Relaxed point defects in LaZnAsO (R-3m)

Each is one defect in a periodic cell, named by the atoms that it adds and removes. Nearby atoms may have rearranged, and its site needn't be the most stable one. Unless it was free, the lattice is the bulk crystal's, which may come from another functional.

La in place of one O atom (As14La15O13Zn14, charge +3, atomic moments summing to 1.2 μB), relaxed in r2SCAN:
56
Lattice="-10.2562 -3.5529 0 -8.205 7.1057 0 -2.0512 -1.1843 -10.6975" pbc="T T T"
O -4.16 -0.32 -10.068
O -10.583 3.727 -10.093
O -14.127 3.747 -10.048
O -10.32 -3.578 -9.8
O -8.18 -0.05 -9.789
O -16.402 0.006 -9.781
O -12.274 0.072 -9.783
La -12.274 -2.372 -9.197
La -8.203 -2.355 -9.199
La -18.481 1.2 -9.232
La -14.325 1.169 -9.199
La -10.276 1.206 -9.214
La -6.192 1.159 -9.202
La -12.355 4.779 -8.693
As -14.341 -1.239 -7.08
As -10.249 -1.198 -7.053
As -16.439 2.352 -7.101
As -8.24 2.379 -7.068
As -12.296 2.352 -6.991
As -10.212 5.957 -6.982
As -6.202 -1.137 -6.916
Zn -12.297 -0.015 -6.35
Zn -6.132 3.52 -6.431
Zn -14.414 3.535 -6.323
Zn -10.213 -3.52 -6.25
Zn -8.263 0.043 -6.239
Zn -4.092 0.002 -6.203
Zn -10.226 3.58 -6.234
Zn -14.223 -1.257 -4.486
Zn -16.508 2.285 -4.525
Zn -8.225 2.352 -4.46
Zn -12.33 2.48 -4.45
Zn -10.243 5.938 -4.489
Zn -10.235 -1.19 -4.436
Zn -6.168 -1.146 -4.362
As -12.263 0.13 -3.803
As -6.03 3.434 -3.844
As -14.516 3.521 -3.793
As -8.226 0.022 -3.651
As -10.309 -3.58 -3.569
As -10.245 3.641 -3.579
As -4.012 -0.047 -3.502
La -7.704 4.451 -1.756
La -12.804 4.445 -1.657
La -12.298 -1.799 -1.636
La -8.344 -2.371 -1.504
La -6.103 1.073 -1.496
La -14.345 1.174 -1.507
La -10.188 1.313 -1.502
La -10.158 5.848 -1.155
O -6.303 -1.255 -0.868
O -16.296 2.335 -0.899
O -12.337 2.265 -0.868
O -8.059 2.297 -0.882
O -4.175 2.447 -0.875
O -10.229 -1.016 -0.848

La in place of one O atom (As14La15O13Zn14, charge +5), loosely relaxed in r2SCAN:
56
Lattice="-10.2562 -3.5529 0 -8.205 7.1057 0 -2.0512 -1.1843 -10.6975" pbc="T T T"
O -4.088 -0.502 -10.113
O -13.954 3.817 -10.109
O -10.625 3.752 -10.089
O -10.316 -3.554 -9.829
O -16.406 -0.009 -9.805
O -8.189 -0.038 -9.826
O -12.282 0.06 -9.821
La -12.282 -2.387 -9.221
La -8.205 -2.34 -9.223
La -18.476 1.212 -9.242
La -14.328 1.153 -9.225
La -10.274 1.194 -9.231
La -6.196 1.162 -9.224
La -12.317 4.802 -8.313
As -14.358 -1.242 -7.126
As -10.253 -1.19 -7.073
As -16.436 2.351 -7.138
As -8.239 2.387 -7.092
As -6.254 -1.122 -6.881
As -12.282 2.298 -6.945
As -10.166 5.983 -6.873
Zn -6.138 3.523 -6.472
Zn -12.312 -0.071 -6.374
Zn -10.167 -3.488 -6.259
Zn -14.444 3.497 -6.317
Zn -4.107 0.047 -6.153
Zn -8.307 0.073 -6.239
Zn -10.179 3.565 -6.177
Zn -16.515 2.282 -4.576
Zn -14.238 -1.229 -4.542
Zn -10.239 -1.182 -4.467
Zn -8.201 2.336 -4.489
Zn -6.218 -1.15 -4.36
Zn -12.327 2.479 -4.445
Zn -10.247 5.937 -4.336
As -6.028 3.444 -3.874
As -12.275 0.135 -3.794
As -14.526 3.505 -3.791
As -10.283 -3.567 -3.567
As -8.243 0.024 -3.638
As -4.062 -0.018 -3.542
As -10.244 3.619 -3.542
La -7.735 4.48 -1.872
La -12.306 -1.887 -1.806
La -12.767 4.494 -1.819
La -8.318 -2.356 -1.519
La -6.113 1.095 -1.524
La -14.345 1.179 -1.506
La -10.197 1.276 -1.522
O -6.231 -1.279 -0.89
O -10.312 -1.073 -0.883
O -16.363 2.314 -0.91
O -12.362 2.368 -0.894
O -8.081 2.37 -0.908
O -4.083 2.415 -0.9
La -10.207 5.845 -0.616

La in place of one O atom (As14La15O13Zn14, charge -1), loosely relaxed in r2SCAN:
56
Lattice="-10.2562 -3.5529 0 -8.205 7.1057 0 -2.0512 -1.1843 -10.6975" pbc="T T T"
O -10.312 -3.542 -9.785
O -16.396 -0.006 -9.759
O -8.175 -0.041 -9.767
O -12.281 0.056 -9.776
O -4.112 0.136 -9.738
O -14.485 3.499 -9.721
O -10.13 3.481 -9.734
La -12.339 4.73 -9.332
La -12.307 -2.316 -9.175
La -18.421 1.181 -9.167
La -8.238 -2.38 -9.148
La -14.341 1.164 -9.148
La -10.238 1.171 -9.149
La -6.177 1.173 -9.145
As -10.292 5.897 -7.271
As -12.313 2.378 -7.057
As -14.344 -1.182 -7.003
As -10.257 -1.182 -7.008
As -6.158 -1.213 -7.046
As -16.407 2.343 -7.009
As -8.182 2.349 -6.999
Zn -10.264 -3.562 -6.369
Zn -4.12 -0.009 -6.36
Zn -10.245 3.536 -6.368
Zn -12.293 0.026 -6.282
Zn -14.355 3.555 -6.287
Zn -8.19 -0.014 -6.236
Zn -6.139 3.542 -6.25
Zn -10.263 5.921 -4.918
Zn -14.331 -1.15 -4.41
Zn -6.209 -1.19 -4.413
Zn -10.258 -1.136 -4.399
Zn -16.417 2.326 -4.412
Zn -8.172 2.332 -4.395
Zn -12.343 2.41 -4.439
As -10.24 -3.523 -3.791
As -4.14 0.021 -3.789
As -10.241 3.525 -3.801
As -12.296 0.069 -3.678
As -14.411 3.553 -3.683
As -8.213 0.003 -3.627
As -6.123 3.524 -3.649
La -10.257 5.918 -2.21
La -8.345 -2.382 -1.471
La -6.062 1.082 -1.468
La -14.351 1.184 -1.487
La -10.206 1.329 -1.485
La -12.31 -2.048 -1.421
La -12.603 4.576 -1.413
La -7.928 4.571 -1.409
O -10.227 -1.01 -0.856
O -6.316 -1.24 -0.844
O -12.35 2.255 -0.837
O -8.068 2.252 -0.84
O -16.28 2.378 -0.849
O -4.171 2.466 -0.843

La in place of one O atom (As14La15O13Zn14, charge +2, atomic moments summing to 1.8 μB), relaxed in r2SCAN:
56
Lattice="-10.2562 -3.5529 0 -8.205 7.1057 0 -2.0512 -1.1843 -10.6975" pbc="T T T"
O -4.111 -0.271 -10.034
O -14.151 3.69 -10.001
O -10.503 3.677 -10.041
O -10.321 -3.568 -9.799
O -8.17 -0.052 -9.787
O -16.404 0.003 -9.784
O -12.281 0.077 -9.786
La -12.292 -2.383 -9.199
La -8.191 -2.362 -9.196
La -18.48 1.205 -9.219
La -14.33 1.176 -9.203
La -10.27 1.199 -9.202
La -6.182 1.159 -9.197
La -12.323 4.755 -8.754
As -14.342 -1.236 -7.1
As -16.431 2.351 -7.098
As -8.233 2.376 -7.066
As -10.245 -1.206 -7.048
As -12.293 2.351 -6.987
As -10.209 5.948 -7.004
As -6.191 -1.146 -6.944
Zn -12.298 -0.02 -6.353
Zn -6.128 3.52 -6.409
Zn -14.408 3.538 -6.323
Zn -10.214 -3.533 -6.242
Zn -8.252 0.039 -6.239
Zn -4.086 -0.002 -6.21
Zn -10.222 3.578 -6.228
Zn -14.249 -1.244 -4.497
Zn -16.512 2.285 -4.509
Zn -10.248 5.939 -4.504
Zn -10.239 -1.194 -4.428
Zn -6.186 -1.157 -4.382
Zn -8.224 2.359 -4.447
Zn -12.324 2.48 -4.443
As -12.274 0.121 -3.811
As -6.05 3.448 -3.843
As -14.512 3.522 -3.788
As -8.228 0.024 -3.652
As -10.313 -3.58 -3.581
As -4.037 -0.039 -3.574
As -10.243 3.646 -3.589
La -7.694 4.442 -1.663
La -12.309 -1.789 -1.623
La -12.808 4.464 -1.644
La -8.355 -2.367 -1.501
La -6.077 1.066 -1.499
La -14.352 1.185 -1.517
La -10.191 1.322 -1.503
La -10.249 5.903 -1.239
O -6.319 -1.255 -0.866
O -10.228 -1.004 -0.855
O -12.343 2.261 -0.878
O -8.06 2.259 -0.868
O -16.278 2.364 -0.887
O -4.181 2.465 -0.874

La in place of one O atom (As14La15O13Zn14, charge +4, atomic moments summing to 0.6 μB), loosely relaxed in r2SCAN:
56
Lattice="-10.2562 -3.5529 0 -8.205 7.1057 0 -2.0512 -1.1843 -10.6975" pbc="T T T"
O -4.165 -0.447 -10.098
O -10.612 3.669 -10.094
O -13.976 3.84 -10.091
O -10.323 -3.561 -9.815
O -16.399 -0.02 -9.793
O -8.193 -0.031 -9.821
O -12.278 0.066 -9.812
La -12.291 -2.391 -9.226
La -8.221 -2.329 -9.212
La -14.323 1.145 -9.207
La -6.187 1.15 -9.235
La -18.488 1.205 -9.245
La -10.277 1.221 -9.244
La -12.401 4.784 -8.439
As -14.358 -1.246 -7.115
As -10.261 -1.196 -7.069
As -16.44 2.356 -7.143
As -8.25 2.389 -7.086
As -6.264 -1.121 -6.869
As -12.298 2.309 -6.934
As -10.204 5.971 -6.929
Zn -6.143 3.523 -6.479
Zn -12.312 -0.062 -6.364
Zn -10.203 -3.51 -6.267
Zn -14.442 3.508 -6.286
Zn -4.114 0.026 -6.169
Zn -8.314 0.075 -6.234
Zn -10.21 3.581 -6.202
Zn -16.48 2.292 -4.576
Zn -14.225 -1.245 -4.526
Zn -10.231 -1.186 -4.459
Zn -8.217 2.348 -4.485
Zn -12.317 2.48 -4.415
Zn -10.244 5.935 -4.386
Zn -6.205 -1.153 -4.342
As -6.019 3.442 -3.89
As -12.263 0.123 -3.781
As -14.503 3.517 -3.765
As -10.273 -3.576 -3.598
As -8.24 0.029 -3.638
As -4.045 -0.028 -3.538
As -10.232 3.639 -3.537
La -7.676 4.477 -1.874
La -12.294 -1.897 -1.758
La -12.763 4.501 -1.708
La -8.338 -2.374 -1.515
La -6.111 1.097 -1.522
La -14.33 1.175 -1.5
La -10.197 1.285 -1.517
O -6.268 -1.255 -0.87
O -10.295 -1.038 -0.878
O -16.305 2.327 -0.906
O -12.357 2.347 -0.869
O -8.073 2.353 -0.928
O -4.099 2.419 -0.909
La -10.095 5.852 -0.753

La in place of one As atom (As13La15O14Zn14, charge +2, atomic moments summing to 1 μB), loosely relaxed in r2SCAN:
56
Lattice="-10.2562 -3.5529 0 -8.205 7.1057 0 -2.0512 -1.1843 -10.6975" pbc="T T T"
O -10.261 -3.482 -9.877
O -4.09 0.05 -9.883
O -16.393 0.06 -9.884
O -14.42 3.588 -9.878
O -12.311 0.072 -9.839
O -8.217 0.061 -9.839
O -10.236 3.689 -9.664
La -18.362 1.262 -9.37
La -12.312 -2.315 -9.264
La -6.136 1.211 -9.252
La -12.404 4.799 -9.339
La -8.208 -2.313 -9.237
La -14.38 1.22 -9.24
La -10.263 1.217 -9.229
As -14.368 -1.262 -7.087
As -5.941 -1.218 -7.067
As -10.268 -1.158 -7.04
As -8.098 2.237 -7.035
As -16.675 2.385 -7.015
As -12.424 2.405 -7.046
La -10.129 4.215 -6.618
Zn -12.444 -0.022 -6.415
Zn -7.988 -0.185 -6.329
Zn -16.362 0.03 -6.288
Zn -3.629 -0.039 -6.314
Zn -14.549 3.571 -6.306
Zn -10.724 -3.513 -6.23
Zn -10.225 1.211 -5.637
Zn -14.375 -1.112 -4.502
Zn -6.079 -1.083 -4.496
Zn -16.447 2.471 -4.462
Zn -12.351 2.549 -4.453
Zn -10.243 -1.171 -4.373
Zn -2.07 -0.89 -4.363
Zn -8.142 2.511 -4.4
As -12.29 0.122 -3.777
As -8.188 0.113 -3.744
As -14.397 3.673 -3.709
As -10.239 3.742 -3.719
As -6.119 3.67 -3.69
As -10.23 -3.454 -3.595
As -4.129 0.143 -3.635
La -8.199 -2.251 -1.56
La -14.324 1.248 -1.591
La -2.048 1.276 -1.561
La -12.344 4.811 -1.568
La -10.261 1.284 -1.534
La -6.138 1.277 -1.529
La -8.197 4.82 -1.519
O -16.392 2.426 -0.956
O -10.246 -1.063 -0.927
O -6.161 -1.092 -0.919
O -12.29 2.425 -0.936
O -4.097 2.446 -0.924
O -8.213 2.487 -0.892
O -10.259 5.956 -0.931

La in place of one As atom (As13La15O14Zn14, charge +4), relaxed in r2SCAN:
56
Lattice="-10.2562 -3.5529 0 -8.205 7.1057 0 -2.0512 -1.1843 -10.6975" pbc="T T T"
O -10.278 -3.496 -9.875
O -16.363 0.026 -9.9
O -4.075 0.025 -9.878
O -14.434 3.568 -9.902
O -12.287 0.062 -9.844
O -8.228 0.065 -9.84
La -18.279 1.273 -9.391
La -12.476 4.793 -9.376
La -12.31 -2.288 -9.282
La -14.365 1.205 -9.257
La -6.13 1.198 -9.255
O -10.24 3.932 -9.254
La -8.225 -2.321 -9.249
La -10.253 1.193 -9.207
As -14.384 -1.257 -7.103
As -10.259 -1.194 -7.065
As -5.974 -1.249 -7.07
As -8.172 2.199 -7.017
As -16.595 2.331 -7.037
As -12.362 2.322 -7.026
La -10.185 4.196 -6.76
Zn -12.409 -0.109 -6.378
Zn -8.043 -0.212 -6.32
Zn -14.484 3.543 -6.257
Zn -6.12 3.547 -6.255
Zn -10.51 -3.538 -6.231
Zn -3.851 -0.003 -6.24
Zn -10.246 1.268 -5.461
Zn -14.357 -1.083 -4.515
Zn -6.106 -1.066 -4.482
Zn -2.091 -0.833 -4.476
Zn -16.425 2.457 -4.467
Zn -10.232 -1.176 -4.395
Zn -8.105 2.539 -4.431
Zn -12.403 2.556 -4.442
As -12.264 0.135 -3.77
As -10.245 3.746 -3.81
As -10.242 -3.459 -3.656
As -8.207 0.144 -3.738
As -14.413 3.693 -3.696
As -6.102 3.676 -3.684
As -4.136 0.164 -3.649
La -8.213 -2.243 -1.566
La -14.31 1.23 -1.606
La -2.038 1.278 -1.57
La -12.357 4.793 -1.598
La -8.197 4.84 -1.626
La -10.244 1.309 -1.537
La -6.143 1.289 -1.524
O -16.417 2.397 -0.967
O -12.277 2.415 -0.95
O -10.247 5.914 -0.955
O -10.254 -1.058 -0.936
O -6.175 -1.092 -0.93
O -4.088 2.419 -0.927
O -8.21 2.6 -0.848

La in place of one As atom (As13La15O14Zn14, charge +6), loosely relaxed in r2SCAN:
56
Lattice="-10.2562 -3.5529 0 -8.205 7.1057 0 -2.0512 -1.1843 -10.6975" pbc="T T T"
O -16.4 0.032 -9.881
O -4.043 -0.002 -9.877
O -12.284 0.073 -9.852
O -8.209 0.059 -9.861
O -14.394 3.593 -9.927
O -10.34 -3.52 -9.829
O -10.258 3.749 -9.826
La -12.418 4.756 -9.515
La -18.337 1.224 -9.388
La -8.245 -2.315 -9.268
La -12.313 -2.24 -9.311
La -14.36 1.223 -9.273
La -6.15 1.204 -9.266
La -10.23 1.259 -9.299
As -6.034 -1.257 -7.176
As -14.396 -1.132 -7.15
As -10.268 -1.053 -7.11
As -16.461 2.371 -7.11
As -12.219 2.497 -7.051
As -8.247 2.46 -7.054
Zn -7.995 -0.057 -6.358
Zn -12.461 -0.016 -6.298
Zn -16.384 0.064 -6.236
Zn -4.517 0.295 -6.169
Zn -14.403 3.56 -6.244
La -10.217 4.524 -6.236
Zn -9.755 -3.167 -6.106
Zn -10.218 1.282 -5.873
Zn -6.206 -1.206 -4.456
Zn -14.326 -1.116 -4.449
Zn -16.383 2.321 -4.436
Zn -8.102 2.431 -4.435
Zn -12.404 2.472 -4.446
Zn -10.304 -1.146 -4.319
As -10.25 -3.534 -3.763
As -4.132 0.036 -3.802
As -12.303 0.107 -3.752
As -8.225 0.067 -3.788
As -14.426 3.595 -3.703
As -6.104 3.574 -3.686
As -10.245 3.54 -3.647
Zn -10.287 5.989 -3.485
La -8.238 -2.298 -1.552
La -12.303 -2.197 -1.553
La -14.326 1.208 -1.581
La -12.46 4.709 -1.582
La -6.144 1.221 -1.544
La -10.239 1.267 -1.536
La -8.091 4.76 -1.546
O -10.3 5.959 -1.217
O -16.358 2.419 -0.979
O -10.262 -1.073 -0.949
O -6.218 -1.15 -0.933
O -12.307 2.391 -0.936
O -4.077 2.393 -0.932
O -8.17 2.458 -0.933

La in place of one As atom (As13La15O14Zn14, charge -2), loosely relaxed in r2SCAN:
56
Lattice="-10.2562 -3.5529 0 -8.205 7.1057 0 -2.0512 -1.1843 -10.6975" pbc="T T T"
O -10.234 -3.469 -9.901
O -16.358 0.077 -9.877
O -4.112 0.076 -9.915
O -14.439 3.6 -9.868
O -12.291 0.096 -9.823
O -8.232 0.078 -9.822
O -10.245 3.696 -9.627
La -12.297 -2.314 -9.258
La -18.342 1.288 -9.276
La -12.413 4.824 -9.267
La -8.21 -2.291 -9.194
La -14.372 1.226 -9.2
La -6.137 1.237 -9.212
La -10.256 1.243 -9.139
As -7.985 2.394 -7.071
As -14.317 -1.367 -7.047
As -10.283 -1.212 -7.008
As -6.007 -1.16 -7.038
As -16.545 2.422 -7.021
As -12.532 2.364 -7.036
Zn -10.929 -3.793 -6.679
Zn -3.4 -0.355 -6.73
Zn -8.054 -0.065 -6.468
La -10.274 4.147 -6.49
Zn -12.432 -0.039 -6.437
Zn -14.551 3.627 -6.368
Zn -16.236 0.057 -6.338
Zn -10.229 1.238 -5.59
Zn -14.388 -1.179 -4.483
Zn -6.025 -1.044 -4.516
Zn -2.083 -0.784 -4.489
Zn -16.501 2.511 -4.483
Zn -10.24 -1.235 -4.416
Zn -12.324 2.505 -4.405
Zn -8.199 2.525 -4.414
As -8.176 0.1 -3.765
As -12.314 0.078 -3.749
As -14.393 3.67 -3.712
As -6.134 3.676 -3.707
As -10.253 3.776 -3.583
As -10.24 -3.468 -3.497
As -4.128 0.137 -3.504
La -8.194 -2.253 -1.569
La -14.337 1.259 -1.577
La -2.057 1.265 -1.568
La -12.335 4.834 -1.554
La -10.246 1.3 -1.528
La -6.148 1.289 -1.518
La -8.205 4.841 -1.472
O -6.163 -1.07 -0.9
O -10.219 -1.04 -0.924
O -16.383 2.414 -0.918
O -12.285 2.418 -0.921
O -4.137 2.492 -0.895
O -10.254 5.973 -0.875
O -8.215 2.495 -0.842

La in place of one As atom (As13La15O14Zn14, charge +3, atomic moments summing to 0.6 μB), loosely relaxed in r2SCAN:
56
Lattice="-10.2562 -3.5529 0 -8.205 7.1057 0 -2.0512 -1.1843 -10.6975" pbc="T T T"
O -10.273 -3.491 -9.879
O -16.365 0.037 -9.915
O -4.057 0.027 -9.872
O -12.282 0.066 -9.851
O -14.44 3.581 -9.908
O -8.227 0.071 -9.84
La -18.287 1.267 -9.372
La -12.299 -2.282 -9.275
La -14.37 1.209 -9.252
La -12.466 4.783 -9.345
La -8.226 -2.311 -9.242
La -10.25 1.209 -9.189
La -6.12 1.204 -9.247
O -10.237 3.891 -9.245
As -14.36 -1.272 -7.096
As -5.944 -1.236 -7.063
As -10.251 -1.163 -7.048
As -8.061 2.229 -7.039
As -12.461 2.346 -7.04
As -16.635 2.375 -7.035
La -10.177 4.123 -6.709
Zn -12.43 -0.064 -6.386
Zn -7.989 -0.177 -6.324
Zn -16.344 0.022 -6.301
Zn -14.531 3.554 -6.298
Zn -10.613 -3.532 -6.246
Zn -3.779 -0.02 -6.234
Zn -10.238 1.219 -5.585
Zn -14.371 -1.095 -4.51
Zn -6.103 -1.093 -4.472
Zn -16.43 2.454 -4.479
Zn -12.377 2.542 -4.456
Zn -10.243 -1.155 -4.378
Zn -2.094 -0.875 -4.405
Zn -8.142 2.52 -4.446
As -12.289 0.122 -3.764
As -10.252 3.756 -3.761
As -10.238 -3.451 -3.668
As -8.195 0.128 -3.738
As -14.41 3.67 -3.702
As -6.122 3.665 -3.702
As -4.141 0.15 -3.642
La -8.206 -2.247 -1.572
La -14.318 1.229 -1.613
La -2.034 1.274 -1.563
La -12.358 4.794 -1.598
La -8.197 4.843 -1.638
La -10.246 1.307 -1.546
La -6.15 1.296 -1.525
O -16.424 2.399 -0.958
O -12.275 2.417 -0.952
O -10.248 -1.057 -0.937
O -6.178 -1.085 -0.926
O -4.084 2.416 -0.926
O -10.238 5.918 -0.931
O -8.211 2.602 -0.842

La in place of one As atom (As13La15O14Zn14, charge +1, atomic moments summing to 0.4 μB), relaxed in r2SCAN:
56
Lattice="-10.2562 -3.5529 0 -8.205 7.1057 0 -2.0512 -1.1843 -10.6975" pbc="T T T"
O -10.259 -3.483 -9.888
O -4.083 0.049 -9.879
O -16.388 0.066 -9.901
O -14.433 3.597 -9.887
O -12.304 0.072 -9.845
O -8.219 0.064 -9.84
O -10.229 3.685 -9.638
La -18.353 1.262 -9.358
La -12.307 -2.314 -9.257
La -12.41 4.791 -9.301
La -8.219 -2.305 -9.232
La -14.378 1.222 -9.231
La -10.263 1.219 -9.196
La -6.128 1.215 -9.241
As -14.339 -1.293 -7.071
As -5.948 -1.2 -7.063
As -12.493 2.44 -7.061
As -10.287 -1.147 -7.022
As -8.019 2.243 -7.041
As -16.686 2.393 -7.015
La -10.095 4.17 -6.588
Zn -12.457 0.029 -6.438
Zn -14.591 3.588 -6.358
Zn -10.804 -3.529 -6.267
Zn -7.992 -0.171 -6.341
Zn -3.578 -0.098 -6.331
Zn -16.326 0.03 -6.318
Zn -10.231 1.245 -5.65
Zn -14.366 -1.126 -4.501
Zn -6.07 -1.091 -4.508
Zn -16.457 2.471 -4.472
Zn -12.341 2.556 -4.468
Zn -10.246 -1.161 -4.381
Zn -8.152 2.497 -4.402
Zn -10.276 6.192 -4.323
As -12.295 0.121 -3.777
As -8.173 0.104 -3.745
As -14.404 3.666 -3.72
As -6.119 3.664 -3.699
As -10.239 3.751 -3.676
As -10.229 -3.451 -3.599
As -4.127 0.131 -3.621
La -8.2 -2.255 -1.572
La -14.322 1.247 -1.604
La -2.048 1.27 -1.558
La -12.348 4.811 -1.573
La -10.256 1.284 -1.541
La -6.142 1.28 -1.532
La -8.205 4.824 -1.518
O -16.395 2.421 -0.952
O -10.247 -1.063 -0.927
O -6.167 -1.088 -0.921
O -12.284 2.425 -0.935
O -4.096 2.445 -0.922
O -8.212 2.494 -0.876
O -10.254 5.956 -0.903

La in place of one As atom (As13La15O14Zn14, charge +5, atomic moments summing to 0.3 μB), loosely relaxed in r2SCAN:
56
Lattice="-10.2562 -3.5529 0 -8.205 7.1057 0 -2.0512 -1.1843 -10.6975" pbc="T T T"
O -10.296 -3.494 -9.856
O -16.417 0.045 -9.872
O -4.078 0.023 -9.892
O -8.206 0.064 -9.863
O -14.371 3.601 -9.913
O -12.288 0.062 -9.84
O -10.26 3.728 -9.836
La -12.391 4.791 -9.473
La -18.363 1.264 -9.359
La -12.311 -2.292 -9.263
La -8.225 -2.304 -9.264
La -14.361 1.222 -9.258
La -6.161 1.226 -9.264
La -10.239 1.253 -9.291
As -6.049 -1.224 -7.162
As -14.404 -1.123 -7.143
As -10.264 -1.045 -7.106
As -16.446 2.378 -7.098
As -12.224 2.5 -7.038
As -8.267 2.482 -7.038
Zn -8.019 -0.042 -6.355
Zn -12.452 -0.019 -6.319
Zn -4.29 0.202 -6.289
Zn -9.997 -3.294 -6.235
Zn -16.39 0.062 -6.238
Zn -14.407 3.574 -6.248
La -10.242 4.565 -6.201
Zn -10.229 1.313 -5.846
Zn -6.196 -1.188 -4.489
Zn -14.336 -1.129 -4.483
Zn -16.382 2.338 -4.452
Zn -10.293 -1.158 -4.379
Zn -8.107 2.435 -4.415
Zn -12.396 2.468 -4.424
As -4.11 0.021 -3.851
As -10.259 -3.546 -3.81
As -12.304 0.097 -3.754
As -8.224 0.062 -3.777
As -14.418 3.606 -3.699
As -6.1 3.578 -3.682
As -10.242 3.52 -3.599
Zn -10.278 5.978 -3.439
La -8.228 -2.291 -1.557
La -12.305 -2.192 -1.556
La -14.336 1.222 -1.57
La -6.138 1.223 -1.552
La -12.441 4.71 -1.563
La -10.241 1.242 -1.512
La -8.092 4.754 -1.534
O -10.288 5.972 -1.19
O -16.37 2.431 -0.971
O -10.262 -1.103 -0.937
O -6.193 -1.138 -0.938
O -12.312 2.387 -0.923
O -8.165 2.44 -0.928
O -4.087 2.406 -0.942

La in place of one As atom (As13La15O14Zn14, charge -1, atomic moments summing to 0.5 μB), loosely relaxed in r2SCAN:
56
Lattice="-10.2562 -3.5529 0 -8.205 7.1057 0 -2.0512 -1.1843 -10.6975" pbc="T T T"
O -10.255 -3.478 -9.888
O -16.373 0.077 -9.879
O -4.112 0.077 -9.917
O -14.451 3.597 -9.874
O -12.298 0.103 -9.833
O -8.226 0.069 -9.825
O -10.242 3.692 -9.627
La -12.305 -2.3 -9.273
La -18.355 1.271 -9.302
La -12.418 4.817 -9.286
La -8.22 -2.299 -9.206
La -14.379 1.227 -9.212
La -10.258 1.234 -9.162
La -6.135 1.23 -9.222
As -14.321 -1.345 -7.054
As -5.992 -1.181 -7.055
As -8.005 2.318 -7.054
As -10.295 -1.195 -7.009
As -16.623 2.405 -7.005
As -12.533 2.402 -7.038
Zn -3.361 -0.286 -6.744
Zn -10.884 -3.686 -6.497
La -10.196 4.155 -6.526
Zn -8.037 -0.124 -6.395
Zn -12.448 0.001 -6.437
Zn -14.588 3.611 -6.365
Zn -16.283 0.031 -6.325
Zn -10.234 1.234 -5.592
Zn -14.381 -1.18 -4.493
Zn -6.029 -1.052 -4.524
Zn -16.477 2.494 -4.46
Zn -10.25 -1.215 -4.39
Zn -2.048 -0.824 -4.443
Zn -12.324 2.538 -4.431
Zn -8.187 2.516 -4.393
As -12.311 0.096 -3.76
As -8.177 0.102 -3.755
As -14.394 3.679 -3.714
As -6.125 3.667 -3.702
As -4.114 0.12 -3.551
As -10.244 3.778 -3.611
As -10.221 -3.46 -3.499
La -8.195 -2.252 -1.565
La -14.331 1.257 -1.586
La -2.056 1.266 -1.574
La -12.343 4.827 -1.563
La -10.248 1.303 -1.539
La -6.142 1.286 -1.525
La -8.206 4.841 -1.486
O -6.164 -1.074 -0.903
O -10.228 -1.035 -0.928
O -16.381 2.417 -0.92
O -12.287 2.418 -0.925
O -8.209 2.494 -0.853
O -4.128 2.48 -0.905
O -10.259 5.967 -0.886

La in place of one Zn atom (As14La15O14Zn13, charge +1), relaxed in r2SCAN:
56
Lattice="-10.2562 -3.5529 0 -8.205 7.1057 0 -2.0512 -1.1843 -10.6975" pbc="T T T"
O -10.245 -3.539 -9.795
O -16.415 0.005 -9.815
O -12.308 -0.019 -9.799
O -8.223 0.017 -9.797
O -4.11 -0.022 -9.827
O -14.331 3.564 -9.826
O -10.27 3.581 -9.825
La -12.299 -2.374 -9.182
La -8.203 -2.352 -9.171
La -18.439 1.19 -9.189
La -14.356 1.167 -9.184
La -10.268 1.183 -9.169
La -6.168 1.187 -9.179
La -12.313 4.734 -9.241
As -14.369 -1.169 -7.055
As -6.167 -1.203 -7.057
As -12.318 2.345 -7.057
As -16.38 2.366 -7.052
As -10.269 5.906 -7.086
As -10.257 -1.169 -7.042
As -8.18 2.348 -7.048
Zn -10.162 -3.504 -6.31
Zn -12.313 -0.014 -6.279
Zn -8.202 -0.005 -6.267
Zn -4.197 0.057 -6.314
Zn -10.246 3.443 -6.31
Zn -14.327 3.557 -6.289
Zn -6.157 3.57 -6.283
Zn -6.271 -1.247 -4.455
Zn -14.421 -1.073 -4.454
Zn -12.337 2.271 -4.457
Zn -8.086 2.302 -4.454
Zn -16.274 2.373 -4.459
Zn -10.264 -1.076 -4.447
La -10.278 5.924 -4.283
As -9.979 -3.4 -3.673
As -12.347 -0.042 -3.655
As -4.407 0.173 -3.679
As -10.218 3.226 -3.679
As -14.272 3.551 -3.655
As -6.173 3.625 -3.651
As -8.217 -0.003 -3.645
La -8.157 -2.346 -1.483
La -10.259 1.141 -1.484
La -14.355 1.188 -1.504
La -6.193 1.22 -1.477
La -2.064 1.25 -1.474
La -12.356 4.701 -1.468
La -8.141 4.718 -1.472
O -10.259 5.918 -1.063
O -10.259 -1.211 -0.864
O -6.124 -1.176 -0.857
O -16.395 2.371 -0.866
O -12.305 2.362 -0.867
O -8.221 2.389 -0.859
O -4.099 2.374 -0.863
